Relaxed structures from a DFT study of Zn on Ti's site in TiN (Fm-3m)

They can include metastable forms and reference structures, such as a clean host or a free molecule. Learned potentials proposed many of the starting structures, and made any amorphous part.

A periodic cell (N64Ti63Zn), relaxed in PBEsol:
128
Lattice="0 8.4076 8.4076 8.4076 0 8.4076 8.4076 8.4076 0" pbc="T T T"
N 2.102 2.105 2.103
Ti 4.201 2.113 2.089
N 4.202 4.205 2.1
N 6.302 6.305 2.103
Ti 6.316 8.409 2.115
N 8.405 8.409 2.134
Ti 10.495 8.409 2.115
Ti 4.201 0.001 4.203
N 4.202 2.102 4.203
N 2.098 4.205 4.203
Ti 4.202 4.205 4.203
N 6.305 4.205 4.203
Ti 8.405 4.205 4.203
N 4.202 6.308 4.203
Ti 6.297 6.323 4.202
N 8.405 6.312 4.202
Ti 10.514 6.323 4.202
N 6.308 8.409 4.201
Ti 8.406 8.409 4.237
N 10.503 8.409 4.202
Ti 6.297 10.495 4.202
N 8.406 10.506 4.203
Ti 10.514 10.495 4.202
Ti 4.203 2.113 6.318
N 6.302 2.105 6.303
Ti 8.405 2.121 6.317
N 4.202 4.205 6.306
Ti 6.316 4.204 6.299
N 8.405 4.203 6.309
Ti 10.495 4.204 6.299
N 2.102 6.305 6.303
Ti 4.201 6.297 6.318
N 6.302 6.306 6.304
Ti 8.405 6.287 6.311
N 10.509 6.306 6.304
Ti 12.611 6.297 6.317
N 4.201 8.409 6.31
Ti 6.31 8.409 6.289
N 8.405 8.409 6.32
Ti 10.501 8.409 6.288
N 12.61 8.409 6.31
N 6.302 10.513 6.304
Ti 8.405 10.531 6.312
N 10.509 10.513 6.304
Ti 6.316 12.614 6.299
N 8.406 12.615 6.309
Ti 10.495 12.614 6.299
Ti 8.405 14.697 6.317
Zn 8.405 0.002 8.407
N 8.405 2.136 8.407
Ti 4.201 4.205 8.407
N 6.308 4.205 8.407
Ti 8.406 4.239 8.407
N 10.502 4.205 8.407
Ti 12.609 4.205 8.407
Ti 2.114 6.323 8.407
N 4.2 6.311 8.407
Ti 6.286 6.317 8.407
N 8.405 6.322 8.407
Ti 10.524 6.317 8.407
N 12.611 6.311 8.407
Ti 14.698 6.323 8.407
N 2.132 8.409 8.407
Ti 4.234 8.409 8.407
N 6.318 8.409 8.407
Ti 8.405 8.409 8.407
N 10.493 8.409 8.407
Ti 12.576 8.409 8.407
N 14.679 8.409 8.407
Ti 2.114 10.496 8.407
N 4.2 10.507 8.407
Ti 6.286 10.501 8.407
N 8.405 10.496 8.407
Ti 10.524 10.501 8.407
N 12.611 10.507 8.407
Ti 14.697 10.495 8.407
N 6.309 12.614 8.407
Ti 8.406 12.58 8.407
N 10.502 12.614 8.407
N 8.406 14.683 8.407
Ti 8.405 2.121 10.497
Ti 6.316 4.204 10.515
N 8.405 4.203 10.505
Ti 10.495 4.204 10.515
Ti 4.201 6.297 10.497
N 6.302 6.306 10.511
Ti 8.405 6.287 10.503
N 10.509 6.306 10.511
Ti 12.611 6.297 10.497
N 4.201 8.409 10.504
Ti 6.31 8.409 10.526
N 8.405 8.409 10.494
Ti 10.501 8.409 10.526
N 12.61 8.409 10.504
N 6.302 10.513 10.511
Ti 8.405 10.531 10.503
N 10.509 10.513 10.511
Ti 12.611 10.521 10.497
N 14.709 10.513 10.511
Ti 6.316 12.614 10.515
N 8.406 12.615 10.505
Ti 10.495 12.614 10.515
N 12.609 12.613 10.508
Ti 8.405 14.698 10.497
N 10.509 14.713 10.511
Ti 8.405 4.205 12.611
Ti 6.297 6.323 12.612
N 8.405 6.312 12.612
Ti 10.514 6.323 12.612
N 6.308 8.409 12.613
Ti 8.406 8.409 12.578
N 10.503 8.409 12.613
Ti 12.609 8.409 12.611
Ti 6.297 10.495 12.612
N 8.405 10.506 12.612
Ti 10.514 10.495 12.612
N 12.609 10.51 12.611
N 10.506 12.613 12.611
Ti 12.609 12.613 12.611
N 14.712 12.613 12.611
N 12.609 14.716 12.611
Ti 6.316 8.409 14.7
N 8.406 8.409 14.68
Ti 10.496 8.409 14.699
N 10.509 10.513 14.711
Ti 12.608 10.521 14.725
N 12.609 12.613 14.714
N 14.709 14.713 14.711
